Relaxed structures: Im-3m Na(100) on Cmcm ZrSi(010)

4 cells of Na(100) on 5 of ZrSi(010), with [010] along [10-2]; the film is strained by +0.6% and +0.2% in the plane and +0.0% along its normal. The learned potential PET-MAD placed the film on the substrate, for up to three pairs of terminations. DFT then relaxed up to 6 Å on each side of the interface, with the rest of the substrate held and the rest of the film rigid, and the same atoms of each slab alone.

The interface (Na24Si30Zr30), relaxed in r2SCAN+rVV10:
84
Lattice="-7.5011 3.7628 0 -3.7506 -7.5257 0 0 0 40.32" pbc="T T F"
Si -10.316 -3.765 7.351
Si -6.565 -3.765 7.351
Si -2.815 -3.765 7.351
Si -6.565 -0.002 7.351
Si -2.815 -0.002 7.351
Zr -4.69 -5.646 7.864
Zr -8.441 -1.883 7.864
Zr -4.69 -1.883 7.864
Zr -0.939 -1.883 7.864
Zr -4.69 1.879 7.864
Zr -10.314 -3.763 10.049
Zr -6.564 -3.763 10.049
Zr -2.813 -3.763 10.049
Zr -6.564 -0.001 10.049
Zr -2.813 -0.001 10.049
Si -4.689 -5.643 10.65
Si -8.44 -1.88 10.65
Si -4.689 -1.88 10.65
Si -0.938 -1.88 10.65
Si -4.689 1.882 10.65
Si -6.564 -5.644 12.211
Si -2.813 -5.644 12.211
Si -6.564 -1.881 12.211
Si -2.813 -1.881 12.211
Si -6.564 1.881 12.211
Zr -8.439 -3.763 12.883
Zr -4.688 -3.763 12.883
Zr -8.439 0 12.883
Zr -4.688 0 12.883
Zr -0.938 0 12.883
Zr -6.564 -5.644 14.961
Zr -2.813 -5.644 14.961
Zr -6.564 -1.881 14.961
Zr -2.813 -1.881 14.961
Zr -6.564 1.881 14.961
Si -8.439 -3.763 15.633
Si -4.688 -3.763 15.633
Si -8.439 0 15.633
Si -4.688 0 15.633
Si -0.938 0 15.633
Si -10.315 -3.769 17.206
Si -6.563 -3.763 17.182
Si -2.812 -3.756 17.207
Si -6.566 0.007 17.195
Si -2.81 -0.007 17.196
Zr -4.689 -5.644 17.823
Zr -8.438 -1.882 17.823
Zr -4.693 -1.876 17.831
Zr -4.684 1.877 17.83
Zr -0.938 -1.881 17.884
Zr -6.563 -3.762 19.895
Zr -6.571 -0.001 19.928
Zr -2.807 0.003 19.931
Zr -10.299 -3.771 19.955
Zr -2.829 -3.753 19.957
Si -4.682 -5.652 20.547
Si -8.445 -1.873 20.547
Si -4.722 -1.878 20.578
Si -4.655 1.88 20.574
Si -0.937 -1.881 20.742
Na -4.924 -3.962 22.894
Na -8.209 -3.57 22.89
Na -3.24 -1.114 22.965
Na -6.116 1.084 22.956
Na -4.156 -7.205 23.174
Na -8.967 -0.329 23.173
Na -5.891 -1.725 25.21
Na -3.507 1.727 25.208
Na -4.318 -4.696 26.518
Na -8.843 -2.821 26.509
Na -2.601 -1.233 26.597
Na -6.825 1.254 26.564
Na -1.893 -3.758 29.004
Na -5.644 -1.877 29.004
Na -0.018 0.005 29.004
Na -3.769 1.886 29.004
Na -4.704 -4.697 31.064
Na -8.454 -2.816 31.064
Na -2.828 -0.934 31.064
Na -6.579 0.947 31.064
Na -3.759 -7.517 33.21
Na -7.51 -5.636 33.21
Na -1.884 -3.755 33.21
Na -5.635 -1.873 33.21

The strained slab of Im-3m Na(100) alone (Na24), relaxed in r2SCAN+rVV10:
24
Lattice="-7.5011 3.7628 0 -3.7506 -7.5257 0 0 0 24" pbc="T T F"
Na -4.713 -4.695 6.554
Na -8.467 -2.808 6.553
Na -2.839 -0.937 6.553
Na -6.591 0.952 6.554
Na -1.904 -3.755 8.689
Na -5.654 -1.874 8.684
Na -0.03 0.01 8.685
Na -3.779 1.891 8.68
Na -4.722 -4.696 10.847
Na -8.47 -2.815 10.845
Na -2.845 -0.931 10.845
Na -6.592 0.949 10.844
Na -1.909 -3.755 13.039
Na -5.659 -1.873 13.039
Na -0.033 0.008 13.039
Na -3.784 1.889 13.039
Na -4.719 -4.694 15.099
Na -8.469 -2.812 15.099
Na -2.844 -0.931 15.099
Na -6.594 0.951 15.099
Na -1.899 -3.751 17.245
Na -5.65 -1.87 17.245
Na -0.024 0.012 17.245
Na -3.775 1.893 17.245
